Relaxed point defects in Li5Sr2Pd5 (Pmmm)

Each is one defect in a periodic cell, named by the atoms that it adds and removes. Nearby atoms may have rearranged, and its site needn't be the most stable one. Unless it was free, the lattice is the bulk crystal's, which may come from another functional.

One interstitial S atom (Li30Pd30SSr12), relaxed in r2SCAN with the lattice free:
73
Lattice="0 -5.5614 -9.5363 0 -0.0265 19.0885 -12.3107 0 0" pbc="T T T"
Pd -8.172 -4.261 -7.236
Pd -4.126 -4.261 -7.236
Pd -12.305 -4.248 -7.074
Pd -12.305 -2.862 -4.806
Pd -8.226 -2.849 -4.833
Pd -4.073 -2.849 -4.833
Li -6.149 -2.871 -3.26
Li -10.28 -2.854 -3.193
Li -2.018 -2.854 -3.193
S -12.305 -1.684 -2.536
Pd -8.205 -4.248 -2.418
Pd -4.094 -4.248 -2.418
Pd -8.218 -1.475 -2.412
Pd -4.08 -1.475 -2.412
Pd -12.305 -4.276 -2.325
Li -8.176 -5.545 -0.057
Li -4.123 -5.545 -0.057
Sr -6.149 -2.864 -0.078
Li -8.199 -0.199 -0.093
Li -4.099 -0.199 -0.093
Sr -10.328 -2.81 0.018
Sr -1.97 -2.81 0.019
Li -10.297 -0.018 1.635
Li -2.001 -0.018 1.635
Li -6.149 -0.094 1.659
Pd -8.224 -4.26 2.301
Pd -4.075 -4.26 2.301
Pd -8.224 -1.474 2.295
Pd -4.074 -1.474 2.295
Pd -12.305 -4.277 2.354
Pd -12.305 -1.497 2.365
Li -6.149 -2.877 3.094
Li -10.27 -2.873 3.17
Li -2.028 -2.873 3.17
Pd -8.195 -2.877 4.702
Pd -4.104 -2.877 4.702
Sr -10.259 -0.067 4.711
Sr -6.149 -0.106 4.697
Sr -2.039 -0.067 4.711
Pd -12.305 -2.866 4.782
Li -6.149 -2.911 6.315
Li -10.265 -2.837 6.304
Li -2.033 -2.837 6.304
Pd -8.229 -4.326 7.064
Pd -4.069 -4.326 7.064
Pd -8.162 -1.473 7.082
Pd -4.137 -1.473 7.082
Pd -12.305 -1.399 7.223
Pd -12.305 -4.024 7.341
Li -6.149 -0.083 7.725
Li -10.228 -0.1 7.77
Li -2.07 -0.1 7.77
Sr -9.647 -2.952 9.367
Sr -2.651 -2.952 9.367
Sr -6.149 -2.862 9.514
Li -12.305 -0.135 9.539
Pd -12.305 -5.53 9.624
Li -12.305 -2.933 9.883
Li -10.257 -0.154 11.217
Li -2.041 -0.154 11.217
Li -6.149 -0.068 11.233
Pd -8.167 -1.483 11.847
Pd -4.131 -1.483 11.847
Pd -12.305 -1.454 11.941
Li -10.247 -2.871 12.601
Li -2.051 -2.871 12.601
Li -6.149 -2.886 12.688
Sr -6.149 -0.1 14.24
Sr -10.218 -0.091 14.271
Sr -2.081 -0.091 14.271
Li -10.507 -0.188 17.334
Li -1.792 -0.188 17.334
Li -6.149 -0.085 17.268
